Relaxed structures: P-43m Cu3VS4(100) on P-43m Cu3TaS4(100)

2 cells of Cu3VS4(100) on 2 of Cu3TaS4(100), with [011] along [011]; the film is strained by +2.0% and +2.0% in the plane and −0.7% along its normal. The learned potential PET-MAD placed the film on the substrate, for up to three pairs of terminations. DFT then relaxed up to 6 Å on each side of the interface, with the rest of the substrate held and the rest of the film rigid, and the same atoms of each slab alone.

The interface (54 Cu, 72 S, 8 Ta and 10 V atoms), relaxed in r2SCAN+rVV10:
144
Lattice="5.4481 5.4481 0 -5.4481 5.4481 0 0 0 61.44" pbc="T T F"
Cu 2.723 2.725 6.805
S 1.382 1.383 7.968
S -1.34 4.108 7.963
S 1.344 6.791 7.959
S -1.38 9.514 7.966
Ta -2.722 2.724 9.147
Ta 2.726 2.725 9.338
Cu 0.003 2.796 9.297
Cu 2.644 5.447 9.297
Cu -2.652 5.451 9.296
Cu 0 8.092 9.298
S 4.034 6.858 10.541
S 1.412 9.481 10.542
S 1.392 4.053 10.657
S -1.396 6.84 10.658
Cu 2.724 8.171 11.949
Cu 2.723 2.724 12.027
S 1.391 1.391 13.376
S -1.391 4.057 13.376
S 4.057 4.057 13.376
S 1.391 6.839 13.376
Ta -2.724 2.724 14.709
Cu 0 2.724 14.709
Ta 2.724 2.724 14.709
Cu -2.724 5.448 14.709
Cu 2.724 5.448 14.709
Cu 0 8.172 14.709
S -1.391 1.391 16.042
S -4.057 4.057 16.042
S 1.391 4.057 16.042
S -1.391 6.839 16.042
Cu -2.724 2.724 17.433
Cu 2.724 2.724 17.433
S 1.391 1.391 18.824
S -1.391 4.057 18.824
S 4.057 4.057 18.824
S 1.391 6.839 18.824
Ta -2.724 2.724 20.157
Cu 0 2.724 20.157
Ta 2.724 2.724 20.157
Cu -2.724 5.448 20.157
Cu 2.724 5.448 20.157
Cu 0 8.172 20.157
S -1.391 1.391 21.49
S -4.057 4.057 21.49
S 1.391 4.057 21.49
S -1.391 6.839 21.49
Cu -2.724 2.725 22.88
Cu 2.724 2.725 22.88
S 1.387 1.396 24.268
S -1.395 4.061 24.269
S 4.056 4.058 24.269
S 1.39 6.841 24.268
Ta -2.727 2.727 25.603
Cu -0.003 2.73 25.598
Ta 2.721 2.727 25.603
Cu -2.731 5.451 25.599
Cu 2.725 5.451 25.598
Cu -0.003 8.17 25.599
S -1.391 1.394 26.932
S 1.386 4.065 26.93
S -1.395 6.839 26.933
S 1.383 9.509 26.931
Cu -2.729 2.729 28.334
Cu 2.719 2.729 28.334
S 1.434 1.449 29.715
S -1.449 4.013 29.715
S 3.999 4.013 29.714
S 1.435 6.896 29.714
V -2.732 2.731 30.973
Cu -0.008 2.731 30.97
V 2.716 2.731 30.973
Cu -2.732 5.455 30.97
Cu 2.717 5.455 30.97
Cu -0.008 8.178 30.97
S -1.449 1.449 32.228
S 1.433 4.015 32.226
S -1.449 6.896 32.227
S 1.432 9.463 32.226
Cu 2.715 2.732 33.62
Cu 2.715 8.18 33.62
S 1.431 1.448 35.011
S -1.453 4.017 35.012
S 3.995 4.017 35.012
S 1.431 6.896 35.011
Cu -0.01 2.729 36.268
V 2.713 2.732 36.268
Cu -2.74 5.455 36.272
Cu 2.708 5.455 36.272
Cu -0.01 8.177 36.268
V 2.713 8.18 36.268
S 1.427 4.012 37.526
S -1.454 6.896 37.527
S 3.994 6.896 37.527
S 1.427 9.46 37.526
Cu 2.713 2.732 38.921
Cu 2.713 8.18 38.921
S 1.431 1.448 40.319
S -1.453 4.017 40.32
S 3.995 4.017 40.32
S 1.431 6.896 40.319
Cu -0.01 2.729 41.576
V 2.713 2.732 41.575
Cu -2.74 5.455 41.579
Cu 2.708 5.455 41.579
Cu -0.01 8.177 41.576
V 2.713 8.18 41.575
S 1.427 4.012 42.834
S -1.454 6.896 42.835
S 3.994 6.896 42.835
S 1.427 9.46 42.834
Cu 2.713 2.732 44.229
Cu 2.713 8.18 44.229
S 1.431 1.448 45.626
S -1.453 4.017 45.627
S 3.995 4.017 45.627
S 1.431 6.896 45.626
Cu -0.01 2.729 46.883
V 2.713 2.732 46.883
Cu -2.74 5.455 46.886
Cu 2.708 5.455 46.886
Cu -0.01 8.177 46.883
V 2.713 8.18 46.883
S 1.427 4.012 48.141
S -1.454 6.896 48.142
S 3.994 6.896 48.142
S 1.427 9.46 48.141
Cu 2.712 8.182 49.52
Cu 2.716 2.736 49.559
S -1.454 4.013 50.917
S 1.436 6.903 50.923
S 1.437 1.453 50.967
S 3.996 4.014 50.963
V -2.729 2.734 52.149
Cu 0 2.779 52.195
Cu -2.69 5.463 52.201
Cu 2.675 5.451 52.198
Cu -0.014 8.147 52.199
V 2.718 2.733 52.259
S -1.427 1.429 53.45
S -4.035 4.039 53.449
S 1.444 4.004 53.466
S -1.456 6.907 53.466
Cu 2.713 8.178 54.614

The strained slab of P-43m Cu3VS4(100) alone (30 Cu, 40 S and 10 V atoms), relaxed in r2SCAN+rVV10:
80
Lattice="5.4481 5.4481 0 -5.4481 5.4481 0 0 0 40.32" pbc="T T F"
Cu 2.709 2.731 7.135
S 1.405 1.429 8.298
S -1.463 4.009 8.284
S 4.011 4.035 8.298
S 1.431 6.903 8.285
V 2.708 8.18 9.492
V 2.708 2.732 9.594
Cu -0.024 2.772 9.551
Cu -2.7 5.448 9.551
Cu 2.668 5.465 9.552
Cu -0.006 8.14 9.554
S 1.425 4.015 10.823
S -1.457 6.898 10.824
S 3.989 6.9 10.785
S 1.428 9.461 10.785
Cu -2.737 2.736 12.182
Cu 2.711 2.737 12.214
S 1.429 1.452 13.594
S -1.456 4.021 13.595
S 3.993 4.021 13.595
S 1.429 6.901 13.594
V -2.737 2.736 14.851
Cu -0.013 2.734 14.851
V 2.711 2.736 14.851
Cu -2.743 5.459 14.854
Cu 2.705 5.459 14.854
Cu -0.013 8.182 14.851
S 1.424 4.016 16.109
S -1.456 6.9 16.11
S 3.992 6.9 16.11
S 1.424 9.464 16.109
Cu 2.71 2.736 17.504
Cu 2.71 8.184 17.504
S 1.429 1.452 18.901
S -1.456 4.021 18.902
S 3.993 4.021 18.902
S 1.429 6.901 18.901
V -2.737 2.736 20.158
Cu -0.013 2.734 20.158
V 2.711 2.736 20.158
Cu -2.743 5.459 20.162
Cu 2.705 5.459 20.162
Cu -0.013 8.182 20.158
S 1.424 4.016 21.416
S -1.456 6.9 21.417
S 3.992 6.9 21.417
S 1.424 9.464 21.416
Cu 2.71 2.736 22.811
Cu 2.71 8.184 22.811
S 1.429 1.452 24.209
S -1.456 4.021 24.209
S 3.993 4.021 24.209
S 1.429 6.901 24.209
V -2.737 2.736 25.465
Cu -0.013 2.734 25.466
V 2.711 2.736 25.465
Cu -2.743 5.459 25.469
Cu 2.705 5.459 25.469
Cu -0.013 8.182 25.466
S 1.424 4.016 26.724
S -1.456 6.9 26.725
S 3.992 6.9 26.725
S 1.424 9.464 26.724
Cu -2.739 2.738 28.102
Cu 2.714 2.74 28.141
S 1.435 1.457 29.549
S -1.457 4.018 29.5
S 3.993 4.018 29.545
S 1.434 6.908 29.506
V -2.732 2.738 30.731
V 2.715 2.737 30.841
Cu -0.002 2.783 30.778
Cu -2.692 5.468 30.783
Cu 2.673 5.455 30.78
Cu -0.016 8.151 30.781
S -1.429 1.434 32.032
S -4.038 4.043 32.032
S 1.441 4.009 32.049
S -1.459 6.912 32.048
Cu 2.711 8.182 33.196
